Relaxed surfaces of Co8Ga7Ge5 (P3m1)

Miller indices refer to the conventional cell with roughly a = 4.0 Å, c = 19.5 Å. A slab's termination, or an adsorbate's site, needn't be the most stable one. Unless it was free, the lattice is the bulk crystal's, which may come from another functional.

A (0001) slab (8 Co, 7 Ga and 5 Ge atoms), relaxed in r2SCAN with the first 10 atoms held:
20
Lattice="3.9653 0 0 -1.9826 3.434 0 0 0 32.1388" pbc="T T F"
Ge 0 2.289 5.814
Co 0 0 6.716
Ge 1.983 1.145 7.582
Co 0 2.289 8.208
Ga 0 0 9.324
Ga 0 2.289 10.633
Co 0 0 11.75
Ge 1.983 1.145 12.426
Co 0 2.289 13.094
Ga 0 0 14.216
Ga 0 2.289 15.528
Co 0 0 16.654
Ge 1.983 1.145 17.298
Co 0 2.289 18.02
Ga 0 0 19.071
Ge 0 2.289 20.492
Co 0 0 21.411
Ga 1.983 1.145 22.365
Co 0 2.289 22.892
Ga 0 0 23.899

A (0001) slab with C added as an adsorbate (1 C, 24 Co, 21 Ga and 15 Ge atoms), relaxed in r2SCAN with the first 30 atoms held:
61
Lattice="0 6.868 0 -5.9479 3.434 0 0 0 32.1388" pbc="T T F"
Ga 0 0 5.738
Ga -1.983 3.434 5.738
Ga -3.965 6.868 5.738
Co -3.965 2.289 6.746
Co 0 2.289 6.746
Co -1.983 5.723 6.746
Ga -1.983 1.145 7.273
Ga -3.965 4.579 7.273
Ga 0 4.579 7.273
Co 0 0 8.226
Co -1.983 3.434 8.226
Co -3.965 6.868 8.226
Ge -3.965 2.289 9.145
Ge 0 2.289 9.145
Ge -1.983 5.723 9.145
Ga 0 0 10.565
Ga -1.983 3.434 10.565
Ga -3.965 6.868 10.565
Co -3.965 2.289 11.616
Co 0 2.289 11.616
Co -1.983 5.723 11.616
Ge -1.983 1.145 12.343
Ge -3.965 4.579 12.343
Ge 0 4.579 12.343
Co 0 0 12.986
Co -1.983 3.434 12.986
Co -3.965 6.868 12.986
Ga -3.965 2.289 14.112
Ga 0 2.289 14.112
Ga -1.983 5.723 14.112
Ga -0.002 0.001 15.421
Ga -1.983 3.433 15.42
Ga -3.967 6.868 15.423
Co -0.006 2.29 16.547
Co -1.983 5.725 16.552
Co -3.966 9.155 16.552
Ge -3.963 4.577 17.21
Ge -0.001 4.585 17.219
Ge -1.991 8.008 17.226
Co -5.947 3.449 17.882
Co -1.975 3.427 17.879
Co -3.983 6.86 17.889
Ga -3.971 2.3 19.004
Ga -5.933 5.723 19.024
Ga -1.99 5.713 19
Ga -1.956 3.407 20.319
Ga -3.955 6.889 20.332
Ga -0.023 6.878 20.318
Co -1.963 5.746 21.414
Co -3.975 9.143 21.433
Co -0.045 2.29 21.546
Ge -3.876 4.541 21.976
Ge -0.016 4.617 22.07
Ge -2.042 8.026 22.166
Co -5.926 3.515 22.813
Co -4.051 6.788 22.84
Co -2.002 3.482 22.854
C -5.274 5.229 23.292
Ge -1.948 5.835 23.851
Ge -4.006 9.12 23.895
Ge -0.19 3.112 24.423

A (0001) slab with C added as an adsorbate (1 C, 24 Co, 21 Ga and 15 Ge atoms), relaxed in r2SCAN with the first 30 atoms held:
61
Lattice="0 6.868 0 -5.9479 3.434 0 0 0 32.1388" pbc="T T F"
Ge -3.965 2.289 5.814
Ge 0 2.289 5.814
Ge -1.983 5.723 5.814
Co 0 0 6.716
Co -1.983 3.434 6.716
Co -3.965 6.868 6.716
Ge -1.983 1.145 7.582
Ge -3.965 4.579 7.582
Ge 0 4.579 7.582
Co -3.965 2.289 8.208
Co 0 2.289 8.208
Co -1.983 5.723 8.208
Ga 0 0 9.324
Ga -1.983 3.434 9.324
Ga -3.965 6.868 9.324
Ga -3.965 2.289 10.633
Ga 0 2.289 10.633
Ga -1.983 5.723 10.633
Co 0 0 11.75
Co -1.983 3.434 11.75
Co -3.965 6.868 11.75
Ge -1.983 1.145 12.426
Ge -3.965 4.579 12.426
Ge 0 4.579 12.426
Co -3.965 2.289 13.094
Co 0 2.289 13.094
Co -1.983 5.723 13.094
Ga 0 0 14.216
Ga -1.983 3.434 14.216
Ga -3.965 6.868 14.216
Ga -3.963 2.288 15.523
Ga -5.946 5.724 15.529
Ga -1.982 5.721 15.529
Co -0.006 0.003 16.646
Co -1.974 3.433 16.658
Co -3.96 6.861 16.658
Ge -1.977 1.141 17.298
Ge -3.967 4.575 17.294
Ge -5.945 8.016 17.294
Co -3.955 2.283 17.999
Co -5.945 5.735 18.033
Co -1.991 5.715 18.033
Ga -0.008 0.005 19.04
Ga -1.972 3.434 19.088
Ga -3.96 6.859 19.088
Ge -3.977 2.296 20.404
Ge -5.938 5.722 20.5
Ge -1.976 5.715 20.5
Co -5.935 3.427 21.367
Co -2.004 3.398 21.464
Co -3.944 6.904 21.464
Ga -1.947 1.124 22.286
Ga -3.946 4.593 22.291
Ga -0.003 4.555 22.291
Co -3.987 2.302 22.852
Co -5.894 5.724 22.937
Co -1.956 5.676 22.937
Ga -0.049 0.028 23.835
Ga -1.87 3.427 24.025
Ga -3.903 6.774 24.025
C -3.22 1.859 24.321

A (0001) slab (24 Co, 21 Ga and 15 Ge atoms), relaxed in r2SCAN with the first 30 atoms held:
60
Lattice="0 6.868 0 -5.9479 3.434 0 0 0 32.1388" pbc="T T F"
Ga 0 0 5.738
Ga -1.983 3.434 5.738
Ga -3.965 6.868 5.738
Co -3.965 2.289 6.746
Co 0 2.289 6.746
Co -1.983 5.723 6.746
Ga -1.983 1.145 7.273
Ga -3.965 4.579 7.273
Ga 0 4.579 7.273
Co 0 0 8.226
Co -1.983 3.434 8.226
Co -3.965 6.868 8.226
Ge -3.965 2.289 9.145
Ge 0 2.289 9.145
Ge -1.983 5.723 9.145
Ga 0 0 10.565
Ga -1.983 3.434 10.565
Ga -3.965 6.868 10.565
Co -3.965 2.289 11.616
Co 0 2.289 11.616
Co -1.983 5.723 11.616
Ge -1.983 1.145 12.343
Ge -3.965 4.579 12.343
Ge 0 4.579 12.343
Co 0 0 12.986
Co -1.983 3.434 12.986
Co -3.965 6.868 12.986
Ga -3.965 2.289 14.112
Ga 0 2.289 14.112
Ga -1.983 5.723 14.112
Ga 0 0.004 15.419
Ga -1.983 3.438 15.419
Ga -3.966 6.872 15.419
Co -3.966 2.298 16.551
Co -0.001 2.298 16.551
Co -1.983 5.732 16.551
Ge -1.983 1.153 17.218
Ge -3.966 4.587 17.217
Ge -0.001 4.587 17.219
Co -0.001 0.01 17.874
Co -1.984 3.443 17.874
Co -3.966 6.877 17.874
Ga -3.966 2.301 19.005
Ga -0.001 2.301 19.006
Ga -1.984 5.736 19.005
Ga -0.001 0.013 20.331
Ga -1.984 3.449 20.331
Ga -3.966 6.883 20.331
Co -3.967 2.307 21.436
Co -0.002 2.306 21.437
Co -1.983 5.741 21.436
Ge -1.984 1.162 22.07
Ge -3.967 4.596 22.07
Ge -0.001 4.595 22.071
Co -0.001 0.018 22.928
Co -1.986 3.453 22.929
Co -3.965 6.887 22.929
Ge -3.967 2.306 23.835
Ge -0.002 2.306 23.835
Ge -1.983 5.74 23.835

A (0001) slab with CH3 added as an adsorbate (1 C, 24 Co, 21 Ga, 15 Ge and 3 H atoms), relaxed in r2SCAN with the first 30 atoms held:
64
Lattice="0 6.868 0 -5.9479 3.434 0 0 0 32.1388" pbc="T T F"
Ge -3.965 2.289 5.814
Ge 0 2.289 5.814
Ge -1.983 5.723 5.814
Co 0 0 6.716
Co -1.983 3.434 6.716
Co -3.965 6.868 6.716
Ge -1.983 1.145 7.582
Ge -3.965 4.579 7.582
Ge 0 4.579 7.582
Co -3.965 2.289 8.208
Co 0 2.289 8.208
Co -1.983 5.723 8.208
Ga 0 0 9.324
Ga -1.983 3.434 9.324
Ga -3.965 6.868 9.324
Ga -3.965 2.289 10.633
Ga 0 2.289 10.633
Ga -1.983 5.723 10.633
Co 0 0 11.75
Co -1.983 3.434 11.75
Co -3.965 6.868 11.75
Ge -1.983 1.145 12.426
Ge -3.965 4.579 12.426
Ge 0 4.579 12.426
Co -3.965 2.289 13.094
Co 0 2.289 13.094
Co -1.983 5.723 13.094
Ga 0 0 14.216
Ga -1.983 3.434 14.216
Ga -3.965 6.868 14.216
Ga -3.965 2.289 15.527
Ga 0 2.29 15.527
Ga -1.983 5.723 15.527
Co 0 0 16.659
Co -1.983 3.434 16.653
Co -3.965 6.868 16.653
Ge -1.989 1.148 17.293
Ge -3.959 4.582 17.293
Ge 0 4.571 17.293
Co -3.989 2.303 18.029
Co 0 2.262 18.029
Co -1.959 5.737 18.029
Ga 0 0 19.13
Ga -1.983 3.434 19.052
Ga -3.965 6.868 19.052
Ge -3.95 2.28 20.467
Ge 0 2.307 20.467
Ge -1.998 5.714 20.467
Co -1.983 3.434 21.386
Co -3.965 6.868 21.386
Co 0 0 21.555
Ga -1.966 1.135 22.393
Ga -3.982 4.569 22.393
Ga 0 4.598 22.393
Co -3.934 2.271 22.817
Co 0 2.325 22.817
Co -2.014 5.705 22.817
Ga -1.983 3.434 23.85
Ga -3.965 6.868 23.85
Ga 0 0 24.007
C 0 0 25.97
H -5.062 3.956 26.327
H -0.895 7.374 26.327
H -5.939 9.274 26.327

A (0001) slab with CH3 added as an adsorbate (1 C, 24 Co, 21 Ga, 15 Ge and 3 H atoms), relaxed in r2SCAN with the first 30 atoms held:
64
Lattice="0 6.868 0 -5.9479 3.434 0 0 0 32.1388" pbc="T T F"
Ga 0 0 5.738
Ga -1.983 3.434 5.738
Ga -3.965 6.868 5.738
Co -3.965 2.289 6.746
Co 0 2.289 6.746
Co -1.983 5.723 6.746
Ga -1.983 1.145 7.273
Ga -3.965 4.579 7.273
Ga 0 4.579 7.273
Co 0 0 8.226
Co -1.983 3.434 8.226
Co -3.965 6.868 8.226
Ge -3.965 2.289 9.145
Ge 0 2.289 9.145
Ge -1.983 5.723 9.145
Ga 0 0 10.565
Ga -1.983 3.434 10.565
Ga -3.965 6.868 10.565
Co -3.965 2.289 11.616
Co 0 2.289 11.616
Co -1.983 5.723 11.616
Ge -1.983 1.145 12.343
Ge -3.965 4.579 12.343
Ge 0 4.579 12.343
Co 0 0 12.986
Co -1.983 3.434 12.986
Co -3.965 6.868 12.986
Ga -3.965 2.289 14.112
Ga 0 2.289 14.112
Ga -1.983 5.723 14.112
Ga 0 0.001 15.421
Ga -1.982 3.434 15.421
Ga -3.966 6.868 15.421
Co 0 2.289 16.548
Co -3.966 2.289 16.552
Co -1.982 5.723 16.552
Ge -3.961 4.576 17.218
Ge 0 4.584 17.219
Ge -1.987 8.01 17.218
Co 0 0.013 17.88
Co -1.972 3.428 17.88
Co -3.976 6.862 17.88
Ga -3.965 2.289 19.002
Ga 0 2.29 19.027
Ga -1.983 5.723 19.002
Ga -1.987 3.436 20.335
Ga -3.961 6.87 20.335
Ga 0 6.864 20.335
Co -3.965 2.29 21.409
Co -1.983 5.724 21.409
Co 0 2.29 21.493
Ge -3.953 4.572 22.105
Ge 0 4.594 22.105
Ge -1.995 8.006 22.104
Co 0 0.002 22.857
Co -1.981 3.433 22.857
Co -3.967 6.867 22.857
Ge -3.965 2.29 23.835
Ge -1.983 5.724 23.835
Ge -0.001 2.29 23.903
C -5.946 5.716 25.869
H -0.89 1.761 26.21
H -5.049 5.199 26.207
H -5.947 6.747 26.218

A (0001) slab with CH3 added as an adsorbate (1 C, 24 Co, 21 Ga, 15 Ge and 3 H atoms), relaxed in r2SCAN with the first 30 atoms held:
64
Lattice="0 6.868 0 -5.9479 3.434 0 0 0 32.1388" pbc="T T F"
Ge -3.965 2.289 5.814
Ge 0 2.289 5.814
Ge -1.983 5.723 5.814
Co 0 0 6.716
Co -1.983 3.434 6.716
Co -3.965 6.868 6.716
Ge -1.983 1.145 7.582
Ge -3.965 4.579 7.582
Ge 0 4.579 7.582
Co -3.965 2.289 8.208
Co 0 2.289 8.208
Co -1.983 5.723 8.208
Ga 0 0 9.324
Ga -1.983 3.434 9.324
Ga -3.965 6.868 9.324
Ga -3.965 2.289 10.633
Ga 0 2.289 10.633
Ga -1.983 5.723 10.633
Co 0 0 11.75
Co -1.983 3.434 11.75
Co -3.965 6.868 11.75
Ge -1.983 1.145 12.426
Ge -3.965 4.579 12.426
Ge 0 4.579 12.426
Co -3.965 2.289 13.094
Co 0 2.289 13.094
Co -1.983 5.723 13.094
Ga 0 0 14.216
Ga -1.983 3.434 14.216
Ga -3.965 6.868 14.216
Ga -3.966 2.289 15.524
Ga -0.002 2.288 15.53
Ga -1.985 5.723 15.53
Co -1.983 3.434 16.658
Co -3.97 6.866 16.654
Co -0.004 6.865 16.654
Ge -3.969 4.579 17.3
Ge -0.003 4.577 17.3
Ge -1.985 8.01 17.3
Co -3.965 2.289 17.998
Co -0.006 2.29 18.027
Co -1.985 5.718 18.027
Ga -1.996 3.426 19.088
Ga -3.968 6.876 19.069
Ga -5.942 10.296 19.069
Ge -0.005 2.285 20.475
Ge -1.988 5.721 20.475
Ge -3.966 9.157 20.515
Co -3.992 6.909 21.41
Co -5.925 10.258 21.41
Co -2.003 3.422 21.454
Ga -3.969 4.518 22.279
Ga -2.037 8.04 22.279
Ga -0.001 4.578 22.397
Co -0.001 2.258 22.845
Co -2.01 5.738 22.845
Co -4.026 9.122 23.15
Ga -1.867 3.501 23.913
Ga -3.983 6.652 23.855
Ga -0.196 6.961 23.855
H -4.099 9.08 24.935
C -3.144 2.763 25.246
H -2.624 2.025 25.854
H -3.524 3.583 25.854

A (11-20) slab (40 Co, 35 Ga and 25 Ge atoms), relaxed in r2SCAN:
100
Lattice="6.868 0 0 0 19.4917 0 0 0 21.9505" pbc="T T F"
Ga 1.15 5.504 6.835
Ge 5.618 8.585 6.842
Ga 3.431 2.424 6.888
Ga 3.414 7.217 6.923
Ga 3.491 12.127 6.948
Ge 1.148 0.641 6.964
Ge 5.665 3.804 6.951
Co 5.736 6.188 6.988
Ge 1.172 10.391 6.959
Ga 5.692 13.464 6.957
Ge 1.153 15.261 6.958
Ga 3.479 17.05 6.974
Ga 5.689 18.388 6.977
Co 3.414 0.021 7.097
Co 5.762 1.367 7.068
Co 3.422 4.814 7.097
Co 3.419 9.669 7.131
Co 5.761 10.958 7.064
Co 3.424 14.607 7.088
Co 5.754 15.909 7.094
Ga 0.003 2.445 8.945
Ge 2.283 3.8 8.948
Ga 6.836 7.248 8.883
Ga 0.021 12.153 8.921
Ga 2.29 13.463 8.937
Co 0.01 0.008 9.043
Ge 4.58 0.677 8.985
Co 2.268 1.379 9.043
Co 0.013 4.818 9.023
Ga 4.583 5.6 8.98
Co 2.255 6.224 8.994
Ge 2.264 8.597 8.95
Ge 4.598 10.436 8.995
Co 0.023 14.588 9.033
Ge 4.587 15.258 8.997
Co 2.282 15.934 9.034
Ga 0.018 17.064 8.954
Ga 2.281 18.373 8.955
Co 0.035 9.656 9.072
Co 2.292 11.035 9.057
Co 3.445 0.02 10.975
Ge 1.142 0.664 10.975
Co 5.71 1.39 10.975
Ga 3.425 2.459 10.975
Ge 5.74 3.81 10.975
Co 3.431 4.818 10.975
Ga 1.129 5.626 10.975
Co 5.695 6.234 10.975
Ga 3.41 7.251 10.975
Ge 5.755 8.58 10.975
Co 3.454 9.656 10.975
Ge 1.144 10.477 10.975
Co 5.711 11.021 10.975
Ga 3.435 12.193 10.975
Ga 5.756 13.444 10.975
Co 3.448 14.614 10.975
Ge 1.153 15.257 10.975
Co 5.728 15.922 10.975
Ga 3.43 17.086 10.975
Ga 5.736 18.358 10.975
Co 0.01 0.008 12.908
Co 2.268 1.379 12.907
Co 0.013 4.818 12.928
Co 0.035 9.656 12.878
Co 2.292 11.035 12.893
Co 0.023 14.588 12.917
Co 2.282 15.934 12.917
Ge 4.58 0.677 12.966
Ga 0.003 2.445 13.005
Ge 2.283 3.8 13.003
Ga 4.583 5.6 12.971
Co 2.255 6.224 12.956
Ge 2.264 8.597 13.001
Ge 4.598 10.436 12.956
Ga 0.021 12.153 13.029
Ga 2.29 13.463 13.014
Ge 4.587 15.258 12.954
Ga 0.018 17.064 12.997
Ga 2.281 18.373 12.995
Ga 6.836 7.248 13.068
Co 3.419 9.669 14.819
Co 3.414 0.021 14.854
Co 5.762 1.367 14.882
Co 3.422 4.814 14.854
Co 5.761 10.958 14.886
Co 3.424 14.607 14.862
Co 5.754 15.909 14.857
Ge 1.148 0.641 14.987
Ge 5.665 3.804 14.999
Co 5.736 6.188 14.963
Ga 3.414 7.217 15.028
Ge 1.172 10.391 14.991
Ga 3.491 12.127 15.003
Ga 5.692 13.464 14.994
Ge 1.153 15.261 14.993
Ga 3.479 17.05 14.976
Ga 5.689 18.388 14.974
Ga 3.431 2.424 15.062
Ga 1.15 5.504 15.115
Ge 5.618 8.585 15.109

A (11-20) slab with C added as an adsorbate (1 C, 40 Co, 35 Ga and 25 Ge atoms), relaxed in r2SCAN with the first 60 atoms held:
101
Lattice="6.868 0 0 0 19.4917 0 0 0 21.9505" pbc="T T F"
Ga 3.431 2.424 5.638
Ga 1.15 5.504 5.585
Ge 5.618 8.585 5.592
Ge 1.148 0.641 5.714
Ge 5.665 3.804 5.701
Co 5.736 6.188 5.738
Ga 3.414 7.217 5.673
Ge 1.172 10.391 5.709
Ga 3.491 12.127 5.698
Ga 5.692 13.464 5.707
Ge 1.153 15.261 5.708
Ga 3.479 17.05 5.724
Ga 5.689 18.388 5.727
Co 3.414 0.021 5.847
Co 5.762 1.367 5.818
Co 3.422 4.814 5.847
Co 5.761 10.958 5.814
Co 3.424 14.607 5.838
Co 5.754 15.909 5.844
Co 3.419 9.669 5.881
Ga 6.836 7.248 7.633
Ge 4.58 0.677 7.735
Ga 0.003 2.445 7.695
Ge 2.283 3.8 7.698
Ga 4.583 5.6 7.73
Co 2.255 6.224 7.744
Ge 2.264 8.597 7.7
Ge 4.598 10.436 7.745
Ga 0.021 12.153 7.671
Ga 2.29 13.463 7.687
Ge 4.587 15.258 7.747
Ga 0.018 17.064 7.704
Ga 2.281 18.373 7.705
Co 0.01 0.008 7.793
Co 2.268 1.379 7.793
Co 0.013 4.818 7.773
Co 0.035 9.656 7.822
Co 2.292 11.035 7.807
Co 0.023 14.588 7.783
Co 2.282 15.934 7.784
Co 3.445 0.02 9.725
Ge 1.142 0.664 9.725
Co 5.71 1.39 9.725
Ga 3.425 2.459 9.725
Ge 5.74 3.81 9.725
Co 3.431 4.818 9.725
Ga 1.129 5.626 9.725
Co 5.695 6.234 9.725
Ga 3.41 7.251 9.725
Ge 5.755 8.58 9.725
Co 3.454 9.656 9.725
Ge 1.144 10.477 9.725
Co 5.711 11.021 9.725
Ga 3.435 12.193 9.725
Ga 5.756 13.444 9.725
Co 3.448 14.614 9.725
Ge 1.153 15.257 9.725
Co 5.728 15.922 9.725
Ga 3.43 17.086 9.725
Ga 5.736 18.358 9.725
Co 0.04 9.653 11.629
Co 2.302 11.05 11.648
Ge 4.573 0.686 11.714
Co 2.26 1.385 11.659
Co 0.012 4.819 11.676
Ga 4.581 5.6 11.721
Co 2.254 6.222 11.703
Ge 4.602 10.425 11.703
Ga 0.035 12.131 11.715
Ga 2.281 13.471 11.737
Co 0.003 14.589 11.707
Ge 4.586 15.259 11.705
Co 2.3 15.931 11.708
Ga 0.024 17.057 11.727
Ga 2.264 18.397 11.684
Co 6.866 19.486 11.662
Ga 6.866 2.443 11.762
Ge 2.281 3.8 11.755
Ga 6.836 7.248 11.821
Ge 2.268 8.599 11.758
Co 3.401 0.027 13.605
Co 5.749 1.369 13.639
Co 3.419 4.814 13.606
Co 3.426 9.67 13.577
Co 5.768 10.955 13.639
Ge 1.135 0.645 13.731
Ge 5.66 3.805 13.744
Co 5.736 6.187 13.713
Ge 1.177 10.387 13.733
Ga 5.801 13.375 13.721
Co 5.753 15.846 13.748
Ga 3.361 17.132 13.705
Ga 5.661 18.398 13.729
Ga 3.429 2.428 13.825
Ga 3.411 7.215 13.778
Ga 3.506 12.118 13.754
Co 3.419 14.662 13.754
Ge 1.15 15.256 13.766
Ga 1.149 5.505 13.866
Ge 5.611 8.583 13.874
C 4.58 15.275 14.836

A (11-20) slab with C added as an adsorbate (1 C, 40 Co, 35 Ga and 25 Ge atoms), relaxed in r2SCAN with the first 60 atoms held:
101
Lattice="6.868 0 0 0 19.4917 0 0 0 21.9505" pbc="T T F"
Ga 3.431 2.424 5.638
Ga 1.15 5.504 5.585
Ge 5.618 8.585 5.592
Ge 1.148 0.641 5.714
Ge 5.665 3.804 5.701
Co 5.736 6.188 5.738
Ga 3.414 7.217 5.673
Ge 1.172 10.391 5.709
Ga 3.491 12.127 5.698
Ga 5.692 13.464 5.707
Ge 1.153 15.261 5.708
Ga 3.479 17.05 5.724
Ga 5.689 18.388 5.727
Co 3.414 0.021 5.847
Co 5.762 1.367 5.818
Co 3.422 4.814 5.847
Co 5.761 10.958 5.814
Co 3.424 14.607 5.838
Co 5.754 15.909 5.844
Co 3.419 9.669 5.881
Ga 6.836 7.248 7.633
Ge 4.58 0.677 7.735
Ga 0.003 2.445 7.695
Ge 2.283 3.8 7.698
Ga 4.583 5.6 7.73
Co 2.255 6.224 7.744
Ge 2.264 8.597 7.7
Ge 4.598 10.436 7.745
Ga 0.021 12.153 7.671
Ga 2.29 13.463 7.687
Ge 4.587 15.258 7.747
Ga 0.018 17.064 7.704
Ga 2.281 18.373 7.705
Co 0.01 0.008 7.793
Co 2.268 1.379 7.793
Co 0.013 4.818 7.773
Co 0.035 9.656 7.822
Co 2.292 11.035 7.807
Co 0.023 14.588 7.783
Co 2.282 15.934 7.784
Co 3.445 0.02 9.725
Ge 1.142 0.664 9.725
Co 5.71 1.39 9.725
Ga 3.425 2.459 9.725
Ge 5.74 3.81 9.725
Co 3.431 4.818 9.725
Ga 1.129 5.626 9.725
Co 5.695 6.234 9.725
Ga 3.41 7.251 9.725
Ge 5.755 8.58 9.725
Co 3.454 9.656 9.725
Ge 1.144 10.477 9.725
Co 5.711 11.021 9.725
Ga 3.435 12.193 9.725
Ga 5.756 13.444 9.725
Co 3.448 14.614 9.725
Ge 1.153 15.257 9.725
Co 5.728 15.922 9.725
Ga 3.43 17.086 9.725
Ga 5.736 18.358 9.725
Co 0.02 9.64 11.641
Co 2.287 11.037 11.646
Co 0.018 0.005 11.658
Ge 4.587 0.677 11.713
Co 2.289 1.406 11.665
Ga 0.029 2.42 11.675
Ge 2.276 3.808 11.718
Co 6.849 4.818 11.707
Ge 2.251 8.614 11.687
Ge 4.595 10.447 11.703
Co 0.025 14.594 11.666
Ge 4.588 15.263 11.704
Co 2.283 15.936 11.664
Ga 4.568 5.584 11.754
Co 2.261 6.198 11.765
Ga 6.844 7.237 11.793
Ga 0.017 12.155 11.782
Ga 2.29 13.464 11.767
Ga 0.022 17.069 11.751
Ga 2.289 18.382 11.752
Co 3.428 0.04 13.615
Co 5.78 1.363 13.625
Co 3.41 9.68 13.567
Co 5.758 10.98 13.642
Co 3.424 14.614 13.615
Co 5.754 15.917 13.609
Ge 1.162 0.645 13.723
Ge 5.833 3.722 13.675
Ge 1.168 10.413 13.736
Ga 5.694 13.477 13.745
Ge 1.153 15.266 13.74
Ga 3.483 17.058 13.72
Ga 5.69 18.391 13.743
Co 3.398 4.893 13.799
Ga 3.273 7.328 13.767
Ge 5.616 8.611 13.825
Ga 3.496 12.137 13.764
Ga 3.466 2.448 13.857
Ga 1.128 5.472 13.921
Co 5.73 6.126 13.854
C 4.465 5.621 14.892

A (11-20) slab with CH3 added as an adsorbate (1 C, 40 Co, 35 Ga, 25 Ge and 3 H atoms), relaxed in r2SCAN with the first 60 atoms held:
104
Lattice="6.868 0 0 0 19.4917 0 0 0 21.9505" pbc="T T F"
Ga 3.431 2.424 5.638
Ga 1.15 5.504 5.585
Ge 5.618 8.585 5.592
Ge 1.148 0.641 5.714
Ge 5.665 3.804 5.701
Co 5.736 6.188 5.738
Ga 3.414 7.217 5.673
Ge 1.172 10.391 5.709
Ga 3.491 12.127 5.698
Ga 5.692 13.464 5.707
Ge 1.153 15.261 5.708
Ga 3.479 17.05 5.724
Ga 5.689 18.388 5.727
Co 3.414 0.021 5.847
Co 5.762 1.367 5.818
Co 3.422 4.814 5.847
Co 5.761 10.958 5.814
Co 3.424 14.607 5.838
Co 5.754 15.909 5.844
Co 3.419 9.669 5.881
Ga 6.836 7.248 7.633
Ge 4.58 0.677 7.735
Ga 0.003 2.445 7.695
Ge 2.283 3.8 7.698
Ga 4.583 5.6 7.73
Co 2.255 6.224 7.744
Ge 2.264 8.597 7.7
Ge 4.598 10.436 7.745
Ga 0.021 12.153 7.671
Ga 2.29 13.463 7.687
Ge 4.587 15.258 7.747
Ga 0.018 17.064 7.704
Ga 2.281 18.373 7.705
Co 0.01 0.008 7.793
Co 2.268 1.379 7.793
Co 0.013 4.818 7.773
Co 0.035 9.656 7.822
Co 2.292 11.035 7.807
Co 0.023 14.588 7.783
Co 2.282 15.934 7.784
Co 3.445 0.02 9.725
Ge 1.142 0.664 9.725
Co 5.71 1.39 9.725
Ga 3.425 2.459 9.725
Ge 5.74 3.81 9.725
Co 3.431 4.818 9.725
Ga 1.129 5.626 9.725
Co 5.695 6.234 9.725
Ga 3.41 7.251 9.725
Ge 5.755 8.58 9.725
Co 3.454 9.656 9.725
Ge 1.144 10.477 9.725
Co 5.711 11.021 9.725
Ga 3.435 12.193 9.725
Ga 5.756 13.444 9.725
Co 3.448 14.614 9.725
Ge 1.153 15.257 9.725
Co 5.728 15.922 9.725
Ga 3.43 17.086 9.725
Ga 5.736 18.358 9.725
Co 0.044 9.646 11.623
Co 2.307 11.05 11.644
Co 6.862 -0.001 11.657
Ge 4.573 0.682 11.712
Co 2.259 1.389 11.657
Co 0.012 4.818 11.676
Ga 4.582 5.599 11.721
Co 2.255 6.223 11.703
Ge 4.604 10.433 11.702
Ga 0.068 12.133 11.703
Co 0.005 14.599 11.69
Ge 4.589 15.269 11.734
Co 2.296 15.932 11.662
Ga 2.236 18.395 11.674
Ga 6.862 2.442 11.763
Ge 2.279 3.802 11.754
Ga 6.839 7.245 11.817
Ge 2.272 8.601 11.756
Ga 2.319 13.481 11.814
Ga 6.865 17.046 11.812
Co 3.395 0.028 13.591
Co 5.746 1.371 13.639
Co 3.418 4.817 13.607
Co 3.433 9.672 13.574
Co 5.775 10.946 13.623
Ga 5.763 13.387 13.607
Ga 3.393 17.117 13.602
Ge 1.129 0.64 13.729
Co 5.736 6.185 13.711
Ge 1.186 10.398 13.731
Co 3.484 14.703 13.739
Ga 5.653 18.399 13.745
Ga 3.424 2.428 13.816
Ge 5.657 3.804 13.75
Ga 3.413 7.219 13.779
Ga 3.52 12.127 13.788
Ge 1.18 15.253 13.751
Co 5.749 15.823 13.75
Ga 1.148 5.504 13.866
Ge 5.62 8.58 13.856
C 4.512 15.19 15.425
H 5.472 15.832 15.482
H 4.762 14.302 16.006
H 3.833 15.807 16.018
